Relaxed structures from a DFT study of these cases:
- a Ga dangling bond (backed by three N) with Si in place of the Ga near the interface of SiO2 on the polar faces of GaN
- a Ga dangling bond (backed by three N) near the interface of SiO2 on the polar faces of GaN

They can include metastable forms and reference structures, such as a clean host or a free molecule. Learned potentials proposed many of the starting structures, and made any amorphous part.

A periodic cell (Ga78H5N75O73Si34, charge +1, net moment 1 μB), relaxed in HSE06:
265
Lattice="11.4786 0 0 -0.4415 11.4701 0 0.483 -0.349 25.1699" pbc="T T T"
N 8.46 7.219 0.519
N 2.306 8.863 0.456
N 4.594 11.13 0.626
N 9.382 4.199 0.721
N 3.224 5.747 0.736
N 0.12 6.496 0.738
N 5.411 8.025 0.709
N 6.247 4.894 0.763
N 10.711 9.579 0.843
N 1.891 0.475 0.865
N 10.312 1.204 0.927
N 7.197 1.94 0.919
N 1.01 3.482 0.868
N 7.721 10.365 0.867
N 4.111 2.735 0.985
Ga 4.074 9.363 1.227
Ga 8.013 5.449 1.271
Ga 1.882 7.078 1.274
Ga 10.254 7.751 1.26
Ga 7.2 8.559 1.333
Ga 1.031 10.103 1.323
Ga 6.759 0.127 1.397
Ga 3.719 0.897 1.364
Ga 8.976 2.448 1.449
Ga 2.763 4.008 1.447
Ga 11.123 4.754 1.373
Ga 4.998 6.216 1.381
Ga 0.563 1.717 1.509
Ga 5.879 3.2 1.538
Ga 9.455 10.903 1.504
N 4.091 9.331 3.235
N 3.677 0.903 3.349
N 11.145 4.737 3.336
N 8.059 5.51 3.27
N 4.986 6.269 3.327
N 1.897 7.06 3.265
N 10.249 7.789 3.257
N 7.189 8.548 3.292
N 1.02 10.084 3.293
N 6.751 0.133 3.362
N 0.582 1.691 3.435
N 8.95 2.452 3.406
N 2.764 3.99 3.385
N 9.417 10.858 3.433
N 5.867 3.204 3.454
Ga 3.216 5.783 3.948
Ga 0.116 6.535 3.902
Ga 8.506 7.274 3.941
Ga 5.413 8.063 3.923
Ga 2.348 8.831 3.93
Ga 10.741 9.552 3.949
Ga 1.91 0.39 3.968
Ga 10.286 1.183 4.028
Ga 7.19 1.913 4.015
Ga 4.082 2.692 4.006
Ga 0.997 3.487 4.003
Ga 9.374 4.255 3.969
Ga 6.316 5.01 3.982
Ga 7.635 10.327 3.973
Ga 4.543 11.093 3.964
N 1.893 0.392 5.929
N 0.994 3.474 5.943
N 9.373 4.256 5.93
N 6.305 5.012 5.937
N 3.228 5.771 5.903
N 0.123 6.53 5.886
N 8.507 7.286 5.914
N 5.426 8.06 5.906
N 2.35 8.84 5.903
N 10.746 9.563 5.912
N 7.634 10.332 5.936
N 4.544 11.1 5.936
N 10.285 1.173 5.982
N 7.173 1.925 5.957
N 4.075 2.703 5.964
Ga 8.938 2.461 6.537
Ga 2.749 4.002 6.55
Ga 11.147 4.743 6.534
Ga 1.902 7.047 6.479
Ga 10.271 7.798 6.538
Ga 9.412 10.828 6.542
Ga 6.755 0.138 6.567
Ga 3.65 0.903 6.554
Ga 0.592 1.681 6.564
Ga 5.858 3.225 6.553
Ga 8.053 5.518 6.591
Ga 4.986 6.281 6.561
Ga 7.189 8.556 6.567
Ga 4.114 9.321 6.564
Ga 1.012 10.093 6.566
N 1.924 7.052 8.417
N 6.761 0.143 8.531
N 3.642 0.91 8.514
N 0.607 1.675 8.53
N 8.921 2.462 8.471
N 5.842 3.234 8.507
N 2.716 4.019 8.505
N 11.146 4.731 8.5
N 4.986 6.277 8.541
N 10.273 7.797 8.512
N 7.2 8.56 8.541
N 9.434 10.814 8.499
N 8.031 5.515 8.564
N 4.127 9.319 8.559
N 1.015 10.098 8.56
Ga 10.267 1.178 9.008
Ga 0.167 6.529 8.989
Ga 7.162 1.953 9.126
Ga 4.051 2.735 9.059
Ga 9.371 4.226 9.125
Ga 3.211 5.783 9.124
Ga 2.333 8.802 9.088
Ga 4.544 11.141 9.12
Ga 1.908 0.405 9.223
Ga 0.976 3.46 9.184
Ga 6.263 4.987 9.231
Ga 8.514 7.288 9.196
Ga 5.466 8.03 9.198
Ga 10.743 9.553 9.201
Ga 7.672 10.347 9.162
N 10.232 1.193 10.886
N 3.971 2.79 10.948
N 0.353 6.573 10.904
N 7.115 1.964 11.079
N 9.374 4.229 11.067
N 3.14 5.873 11.098
N 2.352 8.692 11.088
N 7.737 10.374 11.111
N 4.505 11.14 11.108
N 0.901 3.434 11.222
N 8.538 7.275 11.174
N 5.485 8.053 11.226
N 10.787 9.49 11.249
N 1.932 0.394 11.286
N 6.194 4.971 11.252
Ga 4.125 9.33 11.467
Ga 11.122 4.844 11.624
Si 1.915 7.027 11.601
Ga 6.79 0.162 11.696
Ga 3.743 1.062 11.742
Ga 0.427 1.562 11.709
Ga 8.921 2.425 11.654
Ga 5.713 3.127 11.727
Ga 10.365 7.616 11.699
Ga 9.527 10.92 11.671
Ga 2.7 4.009 11.792
Ga 8.015 5.46 11.757
Ga 7.282 8.627 11.881
Ga 1.07 10.036 11.925
Ga 4.919 6.291 11.971
O 10.658 6.078 13.041
O 10.965 0.342 13.168
O 4.86 2.039 13.189
H 2.781 4.052 13.314
O 6.627 -0.182 13.427
O 8.939 1.989 13.409
O 8.215 5.31 13.536
O 1.464 9.729 13.645
O 7.395 8.934 13.67
O 4.783 6.33 13.78
Si 9.818 0.93 14.237
Si 9.624 5.585 14.235
Si 7.066 10.353 14.39
O 8.497 11.115 14.7
Si 4.942 2.405 14.802
O 3.096 8.003 14.813
O 6.05 3.607 14.86
O 10.182 4.249 14.916
Si 2.37 9.442 14.935
O 3.55 10.562 14.959
Si 3.899 6.63 15.103
O 3.493 2.898 15.308
O 2.784 5.45 15.289
O 9.627 6.818 15.272
O 10.563 1.677 15.454
O 5.391 1.164 15.713
O 0.976 3.461 15.681
O 6.106 10.236 15.7
Si 10.884 3.197 15.925
Si 2.477 3.995 15.93
O 7.361 5.831 15.996
Si 4.726 11.046 15.975
Si 6.766 4.306 16.144
O 1.526 9.503 16.291
Si 8.509 6.927 16.428
O 4.744 6.768 16.514
O 8.187 8.504 16.646
O 7.894 3.295 16.684
O 10.503 9.833 16.846
O 5.605 4.44 17.267
O 10.328 3.355 17.449
O 2.619 4.108 17.505
Si 0.491 9.55 17.507
Si 9.025 9.626 17.482
O 4.23 10.779 17.484
O 8.125 10.956 17.663
Si 5.252 5.925 17.835
O 9.098 6.439 17.848
Si 8.802 3.195 18.033
O 0.524 8.131 18.302
O 0.914 10.759 18.513
O 6.589 6.418 18.654
O 8.558 1.805 18.794
Si 2.744 4.844 18.92
O 4.054 5.804 18.902
Si 4.884 -0.213 19.02
Si 8.016 0.297 18.971
Si 8.118 5.955 19.047
O 9.373 9.177 19.001
O 6.429 0.228 19.125
O 8.332 4.346 19.079
O 1.454 5.771 19.216
O 4.011 1.128 19.282
Si 0.985 7.271 19.601
O 2.918 3.625 19.939
Si 1.203 -0.167 20.042
O 4.03 10.015 20
O 2.262 8.017 20.243
O 1.657 1.37 20.258
Si 3.136 2.069 20.279
Si 9.434 10.089 20.346
O 8.164 11.076 20.317
O 8.587 6.611 20.435
O 10.705 11.073 20.463
O 11.218 7.117 20.647
Si 2.871 9.347 20.935
O 1.685 10.438 21.037
Si 9.753 7.352 21.285
O 9.466 8.938 21.463
O 3.953 2.175 21.665
O 5.35 0.046 22.359
O 3.243 8.914 22.462
Si 4.827 1.484 22.814
O 9.635 6.753 22.81
O 5.724 8.968 23.439
O 4.931 4.5 23.517
O 1.131 7.654 23.539
O 9.789 2.243 23.641
O 6.034 2.255 23.581
O 11.059 4.612 23.567
O 2.336 5.047 23.585
O 8.367 4.426 23.663
O 6.97 6.573 23.673
O 7.792 -0.24 23.839
O 1.122 1.185 23.76
O 4.271 6.927 23.832
O 8.319 8.643 23.847
Si 2.306 8.701 23.786
Ga 5.607 10.709 23.796
Ga 0.774 5.905 23.941
Si 8.525 7.056 23.944
O 1.677 10.207 23.887
O 9.912 10.656 23.858
O 3.699 1.055 23.966
Ga 6.606 4.012 23.973
Ga 10.855 0.899 24.116
Si 9.796 3.781 24.065
Si 3.782 5.394 24.107
Si 5.735 7.566 24.108
Si 2.322 0.285 24.274
Si 8.447 10.172 24.267
H 1.504 3.078 25.017
H 11.136 9.353 24.998
H 7.651 1.558 25.064
H 4.673 2.399 25.14

A periodic cell (Ga78H5N75O73Si34), relaxed in HSE06:
265
Lattice="11.4786 0 0 -0.4415 11.4701 0 0.483 -0.349 25.1699" pbc="T T T"
N 2.305 8.861 0.444
N 8.459 7.217 0.51
N 4.594 11.127 0.615
N 9.381 4.196 0.706
N 3.224 5.744 0.722
N 0.119 6.492 0.724
N 5.412 8.023 0.696
N 6.248 4.891 0.75
N 10.71 9.576 0.831
N 1.89 0.472 0.854
N 10.311 1.201 0.914
N 7.196 1.937 0.908
N 1.009 3.479 0.855
N 7.72 10.364 0.855
N 4.11 2.732 0.971
Ga 4.074 9.36 1.223
Ga 8.013 5.446 1.267
Ga 1.882 7.074 1.268
Ga 10.254 7.748 1.256
Ga 7.199 8.557 1.329
Ga 1.029 10.1 1.319
Ga 6.758 0.125 1.394
Ga 3.718 0.894 1.36
Ga 8.976 2.446 1.443
Ga 2.763 4.005 1.437
Ga 11.122 4.751 1.366
Ga 4.998 6.213 1.374
Ga 0.563 1.714 1.503
Ga 5.878 3.197 1.53
Ga 9.454 10.901 1.498
N 1.896 7.056 3.249
N 10.248 7.785 3.244
N 4.091 9.327 3.221
N 3.676 0.899 3.337
N 11.143 4.732 3.321
N 8.057 5.506 3.258
N 4.986 6.265 3.313
N 7.189 8.544 3.281
N 1.019 10.08 3.28
N 6.75 0.13 3.352
N 0.581 1.687 3.422
N 8.949 2.448 3.394
N 5.866 3.201 3.442
N 2.764 3.986 3.369
N 9.415 10.854 3.421
Ga 3.215 5.778 3.943
Ga 0.116 6.531 3.899
Ga 8.505 7.269 3.938
Ga 5.412 8.058 3.922
Ga 2.347 8.826 3.925
Ga 10.74 9.548 3.946
Ga 1.909 0.385 3.965
Ga 10.286 1.179 4.025
Ga 7.188 1.91 4.012
Ga 4.081 2.689 4.003
Ga 0.996 3.483 3.997
Ga 9.372 4.25 3.966
Ga 6.314 5.007 3.981
Ga 7.634 10.323 3.973
Ga 4.542 11.088 3.962
N 1.893 0.386 5.918
N 7.171 1.92 5.948
N 0.994 3.468 5.928
N 9.369 4.251 5.917
N 6.303 5.008 5.927
N 3.228 5.766 5.886
N 0.121 6.525 5.869
N 8.505 7.281 5.902
N 5.425 8.054 5.894
N 2.35 8.835 5.884
N 10.745 9.558 5.899
N 7.633 10.326 5.928
N 4.543 11.094 5.925
N 10.284 1.167 5.971
N 4.075 2.698 5.952
Ga 8.937 2.457 6.537
Ga 11.146 4.738 6.531
Ga 1.902 7.042 6.479
Ga 10.271 7.792 6.537
Ga 9.413 10.821 6.542
Ga 6.753 0.132 6.567
Ga 3.649 0.898 6.554
Ga 0.593 1.676 6.563
Ga 5.855 3.222 6.554
Ga 2.748 4 6.552
Ga 8.05 5.514 6.593
Ga 4.98 6.276 6.566
Ga 7.187 8.549 6.569
Ga 4.111 9.314 6.566
Ga 1.013 10.084 6.567
N 1.923 7.045 8.396
N 6.76 0.138 8.524
N 3.642 0.904 8.505
N 0.606 1.667 8.519
N 8.919 2.455 8.464
N 5.841 3.231 8.501
N 2.715 4.015 8.494
N 11.142 4.718 8.479
N 4.981 6.273 8.531
N 10.27 7.791 8.495
N 7.2 8.553 8.534
N 4.126 9.312 8.542
N 1.015 10.088 8.542
N 9.433 10.808 8.492
N 8.028 5.511 8.557
Ga 10.267 1.172 9.007
Ga 0.174 6.521 9.001
Ga 7.16 1.949 9.126
Ga 4.046 2.733 9.058
Ga 9.371 4.223 9.125
Ga 2.328 8.781 9.117
Ga 4.54 11.129 9.12
Ga 1.906 0.39 9.219
Ga 0.976 3.456 9.182
Ga 6.256 4.987 9.236
Ga 3.197 5.787 9.158
Ga 8.518 7.283 9.2
Ga 5.462 8.024 9.199
Ga 10.748 9.541 9.201
Ga 7.672 10.34 9.161
N 10.23 1.185 10.882
N 3.972 2.779 10.943
N 0.337 6.544 10.881
N 7.116 1.959 11.074
N 9.368 4.22 11.062
N 3.132 5.858 11.095
N 2.349 8.691 11.072
N 7.737 10.37 11.107
N 4.511 11.134 11.105
N 0.898 3.421 11.208
N 6.192 4.97 11.25
N 8.541 7.273 11.175
N 5.484 8.052 11.219
N 10.791 9.486 11.239
N 1.929 0.384 11.268
Ga 4.101 9.314 11.454
Ga 8.922 2.422 11.649
Ga 11.129 4.85 11.606
Ga 6.787 0.155 11.688
Ga 3.736 1.053 11.723
Ga 0.435 1.556 11.694
Ga 5.709 3.125 11.719
Ga 10.395 7.594 11.689
Ga 9.536 10.909 11.664
Ga 2.698 4.028 11.784
Ga 8.014 5.458 11.758
Si 1.879 6.993 11.855
Ga 7.279 8.618 11.874
Ga 1.099 9.996 11.906
Ga 4.879 6.287 11.96
O 10.623 6.051 13.036
O 10.964 0.341 13.165
O 4.868 2.047 13.194
H 2.773 3.968 13.309
O 6.648 -0.151 13.43
O 8.95 2.001 13.411
O 8.187 5.298 13.545
O 1.508 9.821 13.648
O 7.4 8.952 13.664
O 4.796 6.363 13.783
Si 9.828 0.937 14.232
Si 9.602 5.579 14.23
Si 7.078 10.37 14.384
O 8.507 11.127 14.714
Si 4.947 2.415 14.8
O 6.05 3.622 14.87
O 10.154 4.256 14.947
O 3.13 8.053 14.891
Si 2.387 9.482 14.937
O 3.565 10.605 14.981
Si 3.907 6.656 15.101
O 3.499 2.902 15.322
O 2.803 5.466 15.302
O 9.612 6.822 15.263
O 10.577 1.683 15.451
O 5.414 1.19 15.73
O 0.976 3.486 15.68
O 6.125 10.254 15.701
Si 10.888 3.204 15.924
Si 2.484 4.011 15.922
O 7.362 5.832 16.018
Si 4.751 11.07 15.98
Si 6.768 4.306 16.155
O 1.519 9.553 16.285
Si 8.51 6.932 16.428
O 4.764 6.767 16.518
O 7.897 3.293 16.697
O 8.186 8.508 16.658
O 10.495 9.853 16.855
O 5.617 4.436 17.29
O 10.339 3.347 17.458
O 2.615 4.11 17.505
Si 0.49 9.575 17.5
Si 9.018 9.636 17.488
O 4.265 10.794 17.495
O 8.112 10.961 17.682
Si 5.26 5.927 17.836
O 9.106 6.45 17.851
Si 8.812 3.198 18.037
O 0.529 8.153 18.296
O 0.908 10.778 18.519
O 6.594 6.42 18.668
O 8.57 1.812 18.811
Si 2.746 4.854 18.912
O 4.059 5.809 18.904
Si 4.893 -0.196 19.027
Si 8.018 0.309 18.99
Si 8.125 5.96 19.047
O 9.374 9.187 19.008
O 8.348 4.353 19.084
O 6.432 0.258 19.164
O 1.458 5.787 19.208
O 4.004 1.138 19.282
Si 0.989 7.286 19.589
O 2.913 3.638 19.942
Si 1.203 -0.154 20.046
O 4.035 10.028 20.004
O 2.265 8.032 20.238
O 1.654 1.385 20.266
Si 3.133 2.083 20.278
O 8.168 11.084 20.334
O 8.594 6.617 20.437
Si 9.439 10.097 20.353
O 10.708 11.084 20.476
O 11.224 7.127 20.639
Si 2.874 9.359 20.933
O 1.69 10.452 21.038
Si 9.761 7.357 21.282
O 9.476 8.943 21.467
O 3.958 2.182 21.661
O 5.354 0.045 22.35
O 3.244 8.92 22.459
Si 4.83 1.482 22.806
O 9.642 6.756 22.807
O 5.728 8.966 23.425
O 4.934 4.501 23.502
O 1.135 7.65 23.524
O 9.795 2.243 23.622
O 6.035 2.254 23.572
O 8.367 4.42 23.645
O 11.059 4.61 23.551
O 2.338 5.047 23.569
O 1.123 1.182 23.746
O 6.974 6.573 23.661
O 7.791 -0.242 23.825
O 4.274 6.925 23.818
O 8.321 8.643 23.836
Si 2.305 8.7 23.782
Ga 5.605 10.707 23.792
O 9.91 10.657 23.843
Ga 0.775 5.901 23.934
Si 8.528 7.057 23.938
O 1.669 10.203 23.877
O 3.698 1.046 23.953
Ga 6.607 4.011 23.967
Ga 10.856 0.898 24.109
Si 9.796 3.779 24.053
Si 3.785 5.393 24.096
Si 5.738 7.566 24.098
Si 2.32 0.281 24.265
Si 8.446 10.172 24.258
H 1.501 3.073 25.004
H 11.136 9.35 24.986
H 7.651 1.552 25.054
H 4.674 2.397 25.127
